Relaxed structures from a DFT study of Cl on O's site in amorphous InGaZnO4

They can include metastable forms and reference structures, such as a clean host or a free molecule. Learned potentials proposed many of the starting structures, and made any amorphous part.

A periodic cell (1 Cl, 24 Ga, 24 In, 95 O and 24 Zn atoms, charge +1), relaxed in r2SCAN:
168
Lattice="12.9211 0 0 0 12.9211 0 0 0 12.9211" pbc="T T T"
Zn 11.991 5.205 0.023
O 3.576 12.232 0.105
Ga 8.899 6.802 0.157
O 9.046 11.481 0.236
O 8.431 3.77 0.263
In 3.68 4.73 0.456
O 2.83 6.749 0.464
Ga 9.962 0.09 0.595
O 5.907 7.801 0.6
O 1.146 11.105 0.736
Ga 4.099 8.15 0.789
O 11.345 9.648 1.039
O 6.6 1.577 1.059
O 5.812 4.801 1.128
In 7.514 9.767 1.297
O 3.469 2.46 1.358
O 9.684 1.671 1.48
O 0.563 2.544 1.48
In 12.095 7.781 1.46
Ga 12.421 11.017 1.483
Ga 8.057 2.556 1.609
O 12.917 5.844 1.556
O 11.465 12.613 1.573
O 3.692 9.625 1.749
O 8.131 6.502 1.853
In 11.503 2.735 2.035
Ga 6.217 6.448 1.996
In 2.757 11.388 1.964
Zn 5.161 2.04 2.178
Ga 2.002 3.203 2.349
Zn 1.686 6.532 2.323
O 2.843 4.856 2.395
O 4.487 7.212 2.594
O 0.904 8.441 2.595
O 6.156 9.903 2.849
O 10.78 4.423 2.924
O 8.831 9.945 2.982
Zn 9.396 5.709 3.092
O 10.775 7.288 3.187
Cl 4.355 12.816 3.21
O 12.545 10.964 3.343
O 8.137 2.979 3.353
Zn 12.21 5.467 3.696
In 4.238 9.11 3.691
O 5.03 2.906 3.814
In 11.258 12.599 3.789
O 11.581 1.776 3.932
O 6.216 5.915 3.935
Ga 9.861 8.698 3.902
O 9.14 0.235 4.033
Zn 3.976 5.913 3.966
Ga 0.787 9.678 3.961
O 2.448 10.658 3.991
O 1.919 2.7 4.099
O 1.036 6.054 4.195
Ga 7.263 9.736 4.284
Zn 9.63 2.167 4.351
In 6.731 3.925 4.453
O 8.196 8.193 4.725
Ga 3.561 2.972 4.925
O 8.632 5.332 4.974
O 0.857 0.21 5.115
O 3.334 7.654 5.113
Ga 7.386 6.692 5.209
In 0.212 2.432 5.347
O 5.487 9.458 5.344
In 2.797 12.561 5.259
Ga 7.881 12.762 5.255
Ga 1.547 7.239 5.445
O 10.647 9.494 5.354
O 6.13 0.177 5.537
O 12.024 4.341 5.505
O 3.834 4.712 5.459
O 0.536 8.781 5.585
O 7.763 10.898 5.649
O 11.197 12.353 5.837
O 3.581 1.525 6.081
O 9.513 2.742 6.185
O 6.377 3.48 6.399
In 10.11 4.739 6.444
In 9.763 11.043 6.48
Zn 4.656 8.051 6.611
Ga 12.804 12.63 6.641
In 5.592 11.178 6.672
O 6.475 6.898 6.798
In 11.784 8.58 6.918
O 3.516 11.544 6.857
In 5.728 1.608 7.034
O 1.593 3.556 6.99
O 10.574 6.851 6.997
O 8.643 12.867 7.011
Zn 0.088 4.915 7.078
O 12.863 1.457 7.221
O 1.264 6.471 7.16
In 3.022 5.114 7.29
Zn 6.656 5.038 7.459
Ga 9.084 1.66 7.554
O 0.392 11.186 7.598
Zn 2.421 1.975 7.784
O 3.879 6.887 7.995
O 8.627 5.159 8.064
O 5.458 9.581 8.054
O 10.689 10.122 8.065
Zn 2.206 11.062 8.241
O 5.816 12.604 8.241
O 11.574 4.287 8.27
Ga 9.37 6.85 8.418
Zn 6.644 8.113 8.42
O 7.531 1.995 8.558
O 4.397 2.063 8.562
Zn 12.04 2.384 8.664
Zn 1.721 7.722 8.72
O 10.304 1.53 8.892
O 8.437 8.362 8.866
O 12.743 8.422 8.946
O 2.207 0.46 9.014
O 2.722 9.329 8.956
Zn 7.407 0.089 9.239
O 5.994 4.927 9.22
O 3.14 4.391 9.285
In 12.363 10.547 9.433
Zn 9.4 9.875 9.524
In 4.266 0.173 9.586
Zn 7.897 3.787 9.564
Ga 4.403 9.524 9.611
Ga 11.004 4.836 9.931
In 4.4 6.27 9.946
O 10.345 6.552 9.932
O 8.93 11.835 9.936
O 11.956 12.585 10.034
In 4.869 3.359 10.122
Ga 10.257 0.259 10.184
O 0.331 2.471 10.197
O 5.511 8.086 10.227
Ga 0.78 0.386 10.253
O 1.206 11.317 10.298
In 1.426 4.403 10.447
O 2.211 6.607 10.407
O 9.646 3.78 10.533
O 4.162 11.166 10.496
O 10.88 9.625 10.813
In 11.801 7.66 10.854
O 12.506 5.323 10.96
O 6.523 12.839 11.082
O 6.773 3.198 11.196
O 4.407 1.576 11.264
O 4.793 5.004 11.622
Zn 7.876 11.562 11.631
O 9.851 1.036 11.84
Zn 6.737 8.106 11.777
O 7.637 6.207 11.857
In 2.316 10.813 11.886
Ga 1.968 7.572 11.952
O 3.245 8.944 12.025
O 1.078 0.698 12.055
Zn 6.331 1.524 12.08
Ga 9.74 2.932 12.143
O 2.142 3.61 12.23
Zn 5.203 11.593 12.165
O 0.279 8.09 12.29
Zn 0.256 2.477 12.358
Ga 6.754 4.681 12.386
O 6.562 10.309 12.391
In 2.892 1.399 12.631
Zn 10.098 9.85 12.567
O 11.429 3.32 12.835
O 8.568 8.626 12.753
O 10.725 6.757 12.854

A periodic cell (1 Cl, 24 Ga, 24 In, 95 O and 24 Zn atoms, charge +1), relaxed in HSE06:
168
Lattice="12.9211 0 0 0 12.9211 0 0 0 12.9211" pbc="T T T"
Zn 11.977 5.223 0.017
O 3.58 12.22 0.106
Ga 8.887 6.813 0.169
O 9.057 11.487 0.243
O 8.42 3.745 0.251
In 3.671 4.746 0.443
O 2.824 6.754 0.463
Ga 9.973 0.096 0.595
O 5.873 7.774 0.593
Ga 4.084 8.149 0.799
O 1.159 11.125 0.753
O 11.377 9.652 1.018
O 6.594 1.584 1.066
O 5.791 4.804 1.106
In 7.54 9.813 1.307
O 3.451 2.417 1.366
O 9.688 1.67 1.485
O 0.548 2.557 1.488
In 12.082 7.786 1.466
Ga 12.434 11.02 1.493
Ga 8.059 2.547 1.611
O 12.896 5.86 1.559
O 11.463 12.605 1.573
O 8.116 6.478 1.85
O 3.686 9.61 1.777
In 11.498 2.747 2.038
Ga 6.206 6.44 1.989
In 2.772 11.375 1.968
Zn 5.145 2.023 2.186
Ga 2.003 3.188 2.343
Zn 1.668 6.528 2.317
O 2.835 4.843 2.37
O 4.493 7.207 2.611
O 0.878 8.448 2.601
O 6.17 9.902 2.838
O 10.783 4.422 2.926
O 8.838 9.96 2.993
Zn 9.392 5.705 3.099
O 10.756 7.297 3.175
Cl 4.364 12.792 3.224
O 12.534 10.971 3.348
O 8.13 2.987 3.351
Zn 12.211 5.477 3.697
In 4.25 9.103 3.696
O 5.019 2.906 3.817
In 11.242 12.609 3.768
O 11.582 1.774 3.923
O 6.219 5.888 3.933
Ga 9.843 8.694 3.905
O 9.139 0.243 4.038
Zn 3.974 5.904 3.973
Ga 0.78 9.687 3.961
O 2.438 10.667 3.987
O 1.911 2.717 4.101
O 1.043 6.069 4.195
Ga 7.258 9.743 4.283
Zn 9.629 2.174 4.358
In 6.72 3.91 4.451
O 8.167 8.182 4.684
Ga 3.552 2.973 4.929
O 8.639 5.337 4.989
O 0.885 0.228 5.129
O 3.334 7.669 5.117
Ga 7.381 6.681 5.2
In 0.206 2.435 5.337
O 5.488 9.483 5.333
In 2.807 12.566 5.254
Ga 7.894 12.752 5.266
Ga 1.547 7.251 5.445
O 10.622 9.453 5.373
O 12.017 4.341 5.503
O 3.818 4.709 5.471
O 6.149 0.17 5.564
O 0.524 8.783 5.585
O 7.779 10.893 5.647
O 11.22 12.303 5.795
O 3.594 1.527 6.078
O 9.517 2.744 6.196
O 6.381 3.475 6.392
In 10.109 4.735 6.451
In 9.78 11.033 6.465
Zn 4.656 8.05 6.612
Ga 12.801 12.639 6.621
In 5.59 11.185 6.674
O 6.481 6.9 6.789
O 3.524 11.55 6.838
In 11.777 8.57 6.921
In 5.739 1.61 7.038
O 1.594 3.549 6.992
O 10.588 6.84 7.014
O 8.681 12.857 6.999
Zn 0.088 4.907 7.07
O 12.798 1.466 7.182
O 1.267 6.47 7.152
In 3.006 5.114 7.295
Zn 6.66 5.038 7.46
Ga 9.101 1.646 7.555
O 0.394 11.222 7.61
Zn 2.454 1.986 7.788
O 3.883 6.867 7.993
O 5.464 9.577 8.038
O 8.632 5.158 8.071
O 10.703 10.13 8.054
Zn 2.208 11.046 8.206
O 5.81 12.601 8.248
O 11.578 4.288 8.275
Ga 9.382 6.84 8.427
Zn 6.658 8.119 8.418
O 7.543 1.982 8.547
O 4.419 2.063 8.565
Zn 12.042 2.382 8.664
Zn 1.718 7.719 8.727
O 10.301 1.526 8.906
O 8.453 8.354 8.864
O 12.741 8.437 8.942
O 2.733 9.327 8.929
O 2.215 0.472 9.021
O 5.973 4.925 9.21
Zn 7.397 0.091 9.255
O 3.118 4.377 9.282
In 12.371 10.558 9.425
Zn 9.416 9.881 9.509
In 4.26 0.179 9.581
Zn 7.909 3.771 9.566
Ga 4.406 9.529 9.59
Ga 11.019 4.833 9.935
In 4.401 6.272 9.938
O 10.37 6.55 9.932
O 8.931 11.841 9.946
O 11.962 12.584 10.038
In 4.858 3.369 10.119
Ga 10.265 0.254 10.191
O 0.337 2.466 10.198
O 5.5 8.093 10.223
Ga 0.786 0.383 10.254
O 1.202 11.315 10.313
O 2.227 6.612 10.409
O 9.659 3.783 10.54
In 1.43 4.387 10.461
O 4.164 11.168 10.478
In 11.8 7.676 10.843
O 10.885 9.629 10.807
O 12.52 5.305 10.959
O 6.528 12.849 11.101
O 6.756 3.213 11.188
O 4.401 1.577 11.252
O 4.773 5.007 11.607
Zn 7.881 11.58 11.647
O 9.866 1.036 11.845
Zn 6.718 8.119 11.798
O 7.631 6.215 11.869
Ga 1.967 7.575 11.95
In 2.308 10.829 11.896
O 1.1 0.704 12.049
Zn 6.324 1.543 12.083
Ga 9.749 2.933 12.145
O 3.214 8.963 12.051
Zn 5.206 11.585 12.143
O 2.153 3.608 12.237
O 0.271 8.058 12.276
Zn 0.261 2.471 12.371
Ga 6.749 4.687 12.382
O 6.573 10.315 12.409
In 2.905 1.388 12.627
Zn 10.106 9.842 12.571
O 11.428 3.325 12.843
O 8.563 8.637 12.787
O 10.709 6.767 12.859

A periodic cell (1 Cl, 24 Ga, 24 In, 95 O and 24 Zn atoms, charge -1), relaxed in r2SCAN:
168
Lattice="12.9211 0 0 0 12.9211 0 0 0 12.9211" pbc="T T T"
Zn 11.911 5.26 0.147
O 3.654 12.339 0.057
O 8.407 3.814 0.229
Ga 8.869 6.885 0.195
O 9.075 11.502 0.248
O 5.632 7.639 0.42
In 3.801 4.966 0.489
O 2.696 6.813 0.488
Ga 9.997 0.098 0.638
Ga 3.976 8.287 0.832
O 6.516 1.745 0.962
O 1.312 11.331 1.024
O 11.438 9.775 1.066
O 5.851 4.951 1.165
O 9.625 1.709 1.433
O 0.495 2.589 1.384
In 7.531 9.948 1.362
In 12.094 7.86 1.508
O 3.308 1.956 1.552
Ga 7.996 2.623 1.581
Ga 12.535 11.116 1.59
O 12.87 5.888 1.653
O 11.495 12.682 1.65
O 3.847 9.88 1.757
O 8.138 6.499 1.859
In 11.47 2.726 2.059
Ga 6.226 6.808 2.07
Zn 5.102 1.844 2.185
In 3.069 11.817 2.187
Ga 1.998 3.096 2.261
O 2.858 4.735 2.332
Zn 1.713 6.509 2.332
Cl 6.338 11.937 2.533
O 4.182 7.237 2.589
O 0.893 8.43 2.622
O 6.431 8.726 2.74
O 10.756 4.427 2.948
Zn 9.402 5.748 3.104
O 8.797 9.986 3.091
O 10.763 7.343 3.218
O 8.066 2.956 3.345
O 12.51 10.943 3.449
Zn 12.254 5.437 3.686
In 4.054 9.073 3.705
O 4.978 2.805 3.776
O 6.149 6.007 3.944
In 11.322 12.619 3.909
O 9.207 0.235 4.05
O 11.566 1.802 3.959
Zn 3.936 5.926 4
Ga 9.857 8.734 3.971
Ga 0.771 9.634 4.01
O 1.84 2.742 4.058
O 1.107 6.022 4.203
O 2.437 10.399 4.181
Zn 9.576 2.181 4.345
Ga 7.216 9.557 4.258
In 6.618 3.968 4.351
In 2.85 12.654 4.844
Ga 3.489 2.985 4.872
O 8.296 8.187 4.94
O 8.595 5.302 4.969
Ga 7.829 12.688 5.106
O 0.832 0.222 5.153
Ga 7.387 6.686 5.224
O 3.332 7.604 5.221
O 5.482 9.529 5.16
O 6.097 0.188 5.44
In 0.206 2.427 5.363
O 10.679 9.549 5.388
O 12.026 4.349 5.492
O 3.869 4.688 5.464
Ga 1.534 7.192 5.499
O 0.476 8.7 5.646
O 7.724 10.854 5.592
O 3.544 1.536 6.011
O 11.208 12.405 5.976
O 9.568 2.715 6.19
O 6.421 3.449 6.317
In 10.099 4.721 6.458
In 9.731 11.065 6.5
In 5.585 11.212 6.533
Zn 4.658 8.02 6.628
O 3.533 11.676 6.578
Ga 12.863 12.625 6.706
O 6.442 6.902 6.802
In 5.665 1.604 6.936
O 1.614 3.544 6.922
In 11.706 8.515 6.944
O 8.56 12.841 6.934
O 10.48 6.818 7.039
Zn 0.088 4.858 7.099
O 1.252 6.405 7.192
O 0.069 1.454 7.314
In 3.044 5.069 7.325
Zn 6.65 4.987 7.423
Ga 9.075 1.596 7.507
Zn 2.285 10.742 7.596
Zn 2.355 1.9 7.706
O 0.449 11.172 7.667
O 5.42 9.565 7.907
O 3.796 6.894 8.017
O 8.568 5.08 8.099
O 10.677 10.101 8.08
O 11.537 4.276 8.225
O 5.781 12.596 8.18
Zn 6.675 8.149 8.402
O 7.552 1.972 8.541
O 4.366 2.077 8.493
Ga 9.377 6.714 8.552
Zn 12.037 2.362 8.672
Zn 1.728 7.686 8.704
O 10.323 1.436 8.832
O 2.714 9.342 8.791
O 8.449 8.258 8.973
O 12.73 8.351 8.952
O 2.162 0.509 9.102
O 5.823 4.986 9.097
Zn 7.371 0.072 9.203
O 3.057 4.386 9.333
In 4.218 0.18 9.522
Ga 4.378 9.601 9.507
Zn 9.398 9.829 9.537
In 12.405 10.418 9.452
Zn 8.035 3.697 9.555
O 8.927 11.81 9.919
O 11.971 12.502 9.937
In 4.417 6.353 9.953
O 10.44 6.359 9.969
In 4.85 3.404 10.066
Ga 11.289 4.647 10.052
Ga 10.279 0.21 10.168
O 5.493 8.195 10.17
Ga 0.836 0.006 10.275
O 12.792 3.124 10.334
O 2.244 6.694 10.444
O 4.182 11.187 10.445
O 9.76 3.696 10.526
In 1.479 4.574 10.64
O 1.112 11.116 10.611
O 10.852 9.585 10.837
In 11.747 7.616 10.932
O 6.794 3.306 11.12
O 6.584 12.872 11.077
O 4.43 1.611 11.185
O 12.59 5.562 11.17
O 4.832 5.073 11.594
Zn 7.905 11.572 11.639
O 9.961 1.006 11.84
O 7.648 6.313 11.845
Zn 6.671 8.223 11.822
O 1.036 0.879 11.867
Zn 6.336 1.607 11.986
Ga 1.891 7.654 11.971
O 3.196 8.989 12.076
Zn 5.232 11.626 12.109
Ga 9.718 2.916 12.162
In 2.331 10.846 12.187
Zn 0.102 2.521 12.294
O 2.331 3.65 12.318
O 0.237 8.235 12.325
Ga 6.749 4.791 12.395
O 6.569 10.307 12.371
In 2.884 1.483 12.541
Zn 10.145 9.858 12.625
O 11.344 3.402 12.905
O 10.704 6.856 12.919
O 8.563 8.712 12.859

A periodic cell (1 Cl, 24 Ga, 24 In, 95 O and 24 Zn atoms, charge -1), relaxed in HSE06:
168
Lattice="12.9211 0 0 0 12.9211 0 0 0 12.9211" pbc="T T T"
Ga 8.928 6.921 0.139
O 8.419 3.816 0.173
Zn 11.962 5.292 0.197
O 9.104 11.502 0.236
In 3.853 5.008 0.475
O 2.725 6.794 0.5
O 5.512 7.587 0.494
Ga 10.007 0.103 0.627
O 6.496 1.818 0.935
Ga 3.922 8.331 1.033
O 5.91 4.966 1.147
O 11.523 9.808 1.069
O 1.306 11.466 1.143
In 7.576 9.955 1.33
O 9.619 1.739 1.372
O 0.482 2.547 1.356
Ga 7.993 2.665 1.545
O 3.258 1.741 1.552
In 12.144 7.902 1.566
O 0.014 5.964 1.687
Ga 12.542 11.158 1.692
O 11.465 12.701 1.691
O 8.246 6.439 1.796
In 11.475 2.717 2.048
Ga 6.406 6.783 1.998
O 3.723 9.944 1.966
Zn 5.075 1.941 2.138
In 3.19 12.002 2.127
Ga 2.01 3.027 2.191
O 2.891 4.628 2.243
Zn 1.822 6.502 2.4
Cl 6.318 11.938 2.395
O 6.519 8.644 2.637
O 3.779 7.376 2.762
O 0.851 8.539 2.763
O 10.835 4.452 2.907
Zn 9.488 5.78 3.121
O 8.762 10.052 3.097
O 10.73 7.425 3.199
O 8.085 3.031 3.301
O 12.431 10.986 3.537
O 4.964 2.887 3.73
Zn 12.34 5.388 3.691
O 6.152 6.042 3.886
In 3.725 9.181 3.902
In 11.248 12.668 3.921
O 9.178 0.29 4.025
O 11.548 1.829 3.955
O 1.822 2.773 4.01
Ga 9.799 8.781 3.969
Zn 4.057 6.075 4.149
O 1.156 5.994 4.236
Ga 0.571 9.633 4.196
Ga 7.139 9.576 4.183
Zn 9.556 2.23 4.349
In 6.622 3.988 4.325
Ga 3.462 3.062 4.818
O 2.182 10.318 4.83
In 2.866 12.691 4.846
O 8.229 8.225 4.9
O 8.6 5.33 4.968
O 5.417 9.67 5.002
Ga 7.846 12.684 5.104
O 0.864 0.278 5.166
Ga 7.388 6.702 5.218
In 0.214 2.423 5.344
O 6.126 0.226 5.387
O 3.282 7.636 5.389
O 10.632 9.521 5.417
O 12.008 4.339 5.508
O 3.878 4.723 5.491
Ga 1.492 7.129 5.575
O 7.71 10.859 5.566
O 0.316 8.541 5.726
O 3.56 1.593 5.931
O 11.214 12.393 5.969
O 9.551 2.722 6.204
O 6.443 3.45 6.277
In 10.089 4.711 6.491
In 9.738 11.059 6.503
In 5.601 11.241 6.471
O 3.594 11.8 6.605
Zn 4.62 7.977 6.749
Ga 12.874 12.635 6.693
O 6.439 6.888 6.79
In 5.652 1.614 6.869
O 1.625 3.525 6.872
O 8.597 12.826 6.9
In 11.598 8.455 7.004
Zn 2.226 10.483 6.991
Zn 0.086 4.8 7.118
O 10.406 6.778 7.093
O 0.031 1.468 7.293
O 1.256 6.331 7.252
In 3.044 5.015 7.367
Zn 6.659 4.967 7.431
Ga 9.098 1.566 7.507
O 0.498 11.161 7.593
Zn 2.36 1.893 7.657
O 5.466 9.535 7.8
O 3.785 6.811 8.068
O 10.682 10.094 8.081
O 5.825 12.609 8.126
O 8.553 5.046 8.151
O 11.531 4.27 8.252
O 4.374 2.065 8.432
Zn 6.712 8.162 8.405
O 7.588 1.944 8.54
O 2.739 9.31 8.47
Ga 9.361 6.659 8.641
Zn 12.031 2.354 8.686
Zn 1.739 7.669 8.716
O 10.333 1.399 8.839
O 8.467 8.23 9.018
O 12.734 8.33 8.971
O 2.146 0.574 9.099
O 5.744 4.946 9.054
Zn 7.355 0.071 9.232
Ga 4.329 9.614 9.325
In 4.172 0.129 9.368
O 3.014 4.318 9.36
In 12.488 10.404 9.38
Zn 8.087 3.614 9.567
Zn 9.45 9.803 9.569
O 8.948 11.79 9.928
O 12.011 12.463 9.897
In 4.836 3.364 10.039
In 4.434 6.336 9.974
O 10.484 6.349 10.016
Ga 11.333 4.636 10.088
O 5.422 8.219 10.12
Ga 10.317 0.161 10.163
O 4.227 11.165 10.284
Ga 0.869 12.89 10.251
O 12.797 3.133 10.351
O 9.803 3.676 10.541
O 2.294 6.722 10.477
O 1.16 11.086 10.609
In 1.503 4.562 10.699
O 10.922 9.586 10.836
In 11.806 7.624 10.957
O 4.439 1.549 11.108
O 6.786 3.295 11.091
O 6.614 12.834 11.102
O 12.642 5.564 11.198
O 4.862 5.054 11.584
Zn 7.914 11.528 11.642
O 1.056 0.844 11.845
O 10.051 0.989 11.832
O 7.608 6.376 11.866
Zn 6.528 8.217 11.86
Zn 6.324 1.584 11.958
Ga 1.953 7.668 12.012
Zn 5.196 11.532 11.968
Ga 9.765 2.9 12.175
Zn 0.084 2.466 12.28
O 2.405 3.604 12.321
O 0.298 8.262 12.334
O 3.175 9.062 12.265
O 6.565 10.239 12.341
In 2.174 10.831 12.319
Ga 6.779 4.783 12.358
In 2.912 1.457 12.468
Zn 10.224 9.869 12.631
O 11.37 3.433 12.917
O 10.763 6.883 12.915
O 8.637 8.741 12.883
O 3.645 12.273 12.918

A periodic cell (24 Ga, 24 In, 96 O and 24 Zn atoms), relaxed in r2SCAN:
168
Lattice="12.9211 0 0 0 12.9211 0 0 0 12.9211" pbc="T T T"
Zn 11.925 5.25 0.125
O 3.602 12.318 0.054
Ga 8.884 6.85 0.182
O 9.063 11.482 0.237
O 8.326 3.681 0.281
In 3.717 4.707 0.482
O 2.854 6.761 0.486
Ga 9.985 0.078 0.607
O 5.954 7.886 0.636
Ga 4.119 8.184 0.804
O 1.231 11.257 0.84
O 11.401 9.726 1.047
O 6.448 1.495 1.144
O 5.814 4.875 1.12
O 3.469 2.473 1.316
In 7.429 9.779 1.282
O 0.537 2.593 1.428
O 9.617 1.652 1.466
In 12.112 7.848 1.502
Ga 12.491 11.082 1.518
Ga 7.932 2.459 1.633
O 12.904 5.898 1.611
O 11.486 12.657 1.613
O 3.673 9.709 1.682
O 8.142 6.523 1.876
In 11.476 2.698 2.038
Ga 6.233 6.482 2.009
In 2.913 11.579 2.025
Ga 2.004 3.185 2.313
Zn 1.697 6.539 2.332
Zn 4.905 1.51 2.363
O 2.841 4.861 2.403
O 4.506 7.279 2.601
O 0.931 8.452 2.624
O 10.787 4.42 2.905
O 6.101 10.048 2.863
O 8.772 9.93 2.953
O 3.751 0.128 3.136
Zn 9.415 5.712 3.105
O 10.767 7.322 3.192
O 8.108 2.941 3.361
O 12.564 10.975 3.383
Zn 12.233 5.439 3.683
In 4.191 9.18 3.676
O 4.98 2.819 3.758
In 11.293 12.601 3.844
O 11.576 1.777 3.946
O 6.209 5.905 3.929
Ga 9.818 8.711 3.89
Zn 3.953 5.956 3.951
Ga 0.844 9.706 3.971
O 2.505 10.624 4.009
O 9.17 0.212 4.054
O 1.891 2.736 4.077
O 1.042 6.064 4.21
Ga 7.223 9.734 4.271
Zn 9.611 2.168 4.354
In 6.636 3.885 4.38
O 8.154 8.181 4.688
Ga 3.542 3.006 4.884
O 8.655 5.318 4.967
In 2.931 12.713 5.016
O 0.909 0.229 5.146
O 3.32 7.665 5.101
Ga 7.404 6.656 5.208
Ga 7.86 12.752 5.228
In 0.221 2.432 5.349
O 5.491 9.42 5.333
O 10.607 9.513 5.343
O 3.864 4.732 5.437
O 6.099 0.164 5.477
O 12.03 4.33 5.482
Ga 1.538 7.252 5.456
O 0.542 8.811 5.616
O 7.755 10.889 5.64
O 11.257 12.365 5.903
O 3.575 1.587 6.076
O 9.548 2.719 6.192
O 6.391 3.451 6.355
In 10.111 4.725 6.462
In 9.772 11.076 6.492
Zn 4.692 7.996 6.568
In 5.62 11.175 6.639
O 3.561 11.611 6.652
Ga 12.894 12.627 6.667
O 6.493 6.88 6.794
In 11.727 8.542 6.893
In 5.677 1.603 6.997
O 1.596 3.571 6.955
O 10.508 6.848 7.009
O 8.619 12.866 6.983
Zn 0.081 4.907 7.073
O 1.27 6.46 7.161
O 0.045 1.456 7.276
In 3.033 5.102 7.278
Zn 6.667 4.995 7.444
Ga 9.072 1.648 7.552
Zn 2.286 10.743 7.718
O 0.457 11.181 7.65
Zn 2.355 1.954 7.761
O 3.899 6.876 7.967
O 8.598 5.105 8.081
O 5.503 9.61 8.056
O 10.684 10.099 8.059
O 11.529 4.31 8.209
O 5.784 12.62 8.224
Zn 6.687 8.125 8.393
O 4.352 2.062 8.541
Ga 9.407 6.742 8.526
O 7.532 1.996 8.558
Zn 12.038 2.384 8.634
Zn 1.707 7.705 8.714
O 2.759 9.304 8.84
O 10.319 1.489 8.867
O 12.734 8.371 8.92
O 8.46 8.267 8.969
O 2.139 0.528 9.116
O 5.965 4.919 9.192
Zn 7.361 0.122 9.268
O 3.118 4.418 9.288
In 12.387 10.435 9.429
Zn 9.4 9.84 9.53
In 4.192 0.171 9.553
Zn 7.962 3.763 9.585
Ga 4.413 9.543 9.593
In 4.432 6.277 9.926
O 8.923 11.824 9.92
O 11.955 12.508 9.931
Ga 11.243 4.66 10.041
O 10.439 6.392 9.964
In 4.853 3.357 10.102
Ga 10.272 0.227 10.17
O 5.521 8.1 10.209
Ga 0.808 0.028 10.294
O 12.764 3.142 10.287
O 2.253 6.677 10.41
In 1.443 4.596 10.504
O 1.117 11.128 10.545
O 4.143 11.168 10.479
O 9.697 3.752 10.568
O 10.869 9.583 10.825
In 11.785 7.622 10.924
O 12.573 5.566 11.142
O 6.562 12.894 11.111
O 4.379 1.579 11.236
O 6.751 3.192 11.183
O 4.792 5.01 11.616
Zn 7.898 11.583 11.635
O 9.937 1.01 11.839
Zn 6.74 8.122 11.76
O 0.979 0.891 11.892
O 7.639 6.216 11.881
Ga 1.971 7.586 11.989
O 3.317 8.903 11.996
In 2.383 10.743 12.049
Zn 6.242 1.558 12.15
Zn 5.221 11.672 12.107
Ga 9.692 2.907 12.178
O 2.146 3.653 12.209
Zn 0.164 2.626 12.279
O 0.316 8.2 12.319
Ga 6.748 4.679 12.383
O 6.546 10.348 12.359
In 2.82 1.466 12.576
Zn 10.114 9.852 12.598
O 8.551 8.663 12.751
O 11.34 3.389 12.906
O 10.712 6.84 12.919
